Relaxed point defects in Zr3Ni2Si3 (P-62m)

Each is one defect in a periodic cell, named by the atoms that it adds and removes. Nearby atoms may have rearranged, and its site needn't be the most stable one. Unless it was free, the lattice is the bulk crystal's, which may come from another functional.

One Zr vacancy (Ni12Si18Zr17), relaxed in r2SCAN:
47
Lattice="3.1124 -5.3909 7.7891 -6.2248 0 7.7891 -3.1124 -5.3909 -7.7891" pbc="T T T"
Zr -2.232 -7.322 -2.049
Zr -5.115 -5.39 -1.987
Zr -2.232 -3.459 -2.049
Si -2.28 -5.39 -0.08
Si -1.15 -8.894 -0.027
Si -4.184 -7.19 0.001
Ni -0.268 -6.741 -0.027
Ni -0.268 -4.04 -0.027
Si -4.184 -3.591 0.001
Si -1.15 -1.887 -0.027
Ni -6.484 -6.699 0.053
Si -8.611 -5.39 0.055
Ni -6.484 -4.082 0.053
Zr -2.24 -7.304 1.93
Zr -2.24 -3.477 1.93
Zr 0.774 -8.756 1.975
Si -6.58 -5.39 2.01
Zr 0.774 -2.025 1.975
Ni -3.433 -9.422 3.901
Si -1.133 -8.953 3.871
Si -4.172 -7.2 3.872
Ni -6.397 -6.73 3.863
Ni -0.283 -6.716 3.907
Si -2.262 -5.39 3.908
Ni -6.397 -4.051 3.863
Ni -0.283 -4.065 3.907
Si -4.172 -3.581 3.872
Si -1.133 -1.828 3.871
Ni -3.433 -1.359 3.901
Zr -5.342 -8.8 5.844
Zr -5.027 -5.39 5.849
Zr 1.24 -5.39 5.803
Zr -5.342 -1.981 5.844
Zr -2.228 -7.398 5.852
Zr -2.228 -3.382 5.852
Ni -0.293 -6.756 7.732
Ni -0.293 -4.025 7.732
Si -4.229 -7.275 7.799
Si -2.298 -5.39 7.816
Si -4.229 -3.506 7.799
Zr -2.218 -7.457 9.721
Zr -4.925 -5.39 9.734
Zr 1.119 -5.39 9.709
Zr -2.218 -3.324 9.721
Si -2.323 -5.39 11.638
Si -4.219 -7.286 11.665
Si -4.219 -3.495 11.665

One Ni vacancy (Ni11Si18Zr18), relaxed in r2SCAN:
47
Lattice="3.1124 -5.3909 7.7891 -6.2248 0 7.7891 -3.1124 -5.3909 -7.7891" pbc="T T T"
Zr -5.373 -5.391 -1.952
Zr -1.985 -3.393 -1.953
Zr -1.98 -7.389 -1.925
Si -0.816 -9.41 -0.005
Ni -3.067 -8.992 -0.001
Ni -6.225 -7.188 0.006
Si -3.986 -6.915 -0.005
Si -7.581 -5.385 -0.005
Si -1.516 -5.37 -0.005
Si -3.966 -3.908 0.004
Ni -0.029 -3.63 -0.001
Ni -3.112 -1.797 -0.002
Si -0.857 -1.48 0.004
Zr -1.987 -7.38 1.92
Zr -5.389 -5.396 1.955
Zr -1.984 -3.404 1.955
Ni 0 -7.188 3.78
Si -0.853 -9.293 3.889
Ni -3.107 -8.962 3.892
Si -3.965 -6.856 3.889
Si -7.642 -5.397 3.889
Si -1.397 -5.397 3.889
Si -3.993 -3.9 3.905
Ni -6.247 -3.6 3.892
Ni 0.017 -3.61 3.892
Ni -3.112 -1.797 3.915
Si -0.851 -1.508 3.905
Ni -6.225 -7.188 3.981
Zr -1.946 -7.366 5.836
Zr 0.819 -5.413 5.836
Zr -1.982 -3.433 5.838
Zr -5.094 -1.958 5.838
Zr -5.06 -8.802 5.864
Zr -5.409 -5.372 5.864
Ni -3.129 -8.942 7.788
Si -3.893 -6.784 7.785
Si -1.402 -5.393 7.793
Si -3.996 -3.873 7.784
Zr -5.065 -8.812 9.709
Zr -1.956 -7.362 9.744
Zr -5.398 -5.372 9.709
Zr 0.827 -5.407 9.744
Zr -1.978 -3.417 9.745
Zr -5.082 -1.969 9.745
Si -3.976 -6.874 11.678
Si -1.381 -5.373 11.694
Si -3.955 -3.92 11.678

One Si vacancy (Ni12Si17Zr18), relaxed in r2SCAN:
47
Lattice="3.1124 -5.3909 7.7891 -6.2248 0 7.7891 -3.1124 -5.3909 -7.7891" pbc="T T T"
Si -2.105 -5.391 -3.955
Zr -1.995 -7.364 -1.944
Zr -4.82 -5.391 -1.896
Zr -1.995 -3.418 -1.944
Si -0.877 -8.983 -0.006
Si -3.958 -7.257 0.007
Ni -6.199 -6.809 0.01
Ni -0.071 -6.73 0.005
Si -2.073 -5.391 0.011
Ni -0.071 -4.052 0.005
Ni -6.199 -3.973 0.01
Si -3.958 -3.525 0.007
Si -0.877 -1.798 -0.006
Zr -2.001 -7.391 1.943
Zr -4.809 -5.391 1.91
Zr -2.001 -3.39 1.943
Ni -3.186 -9.425 3.93
Si -0.876 -8.947 3.891
Si -4.016 -7.251 3.912
Ni -0.07 -6.764 3.877
Ni -6.288 -6.737 3.884
Si -2.083 -5.391 3.89
Ni -6.288 -4.045 3.884
Ni -0.07 -4.018 3.877
Si -4.016 -3.53 3.912
Si -0.876 -1.835 3.891
Ni -3.186 -1.356 3.93
Zr -1.997 -7.382 5.835
Zr 1.382 -5.391 5.808
Zr -1.997 -3.4 5.835
Zr -5.103 -8.831 5.921
Zr -4.734 -5.391 5.857
Zr -5.103 -1.951 5.921
Si -3.99 -7.242 7.795
Ni -0.077 -6.735 7.786
Si -2.097 -5.391 7.787
Ni -0.077 -4.047 7.786
Si -3.99 -3.54 7.795
Zr -5.098 -8.84 9.658
Zr -4.727 -5.391 9.736
Zr -5.098 -1.941 9.658
Zr -1.997 -7.363 9.755
Zr 1.359 -5.391 9.754
Zr -1.997 -3.419 9.755
Si -4.011 -7.273 11.677
Si -4.011 -3.509 11.677
Si -2.135 -5.391 11.753
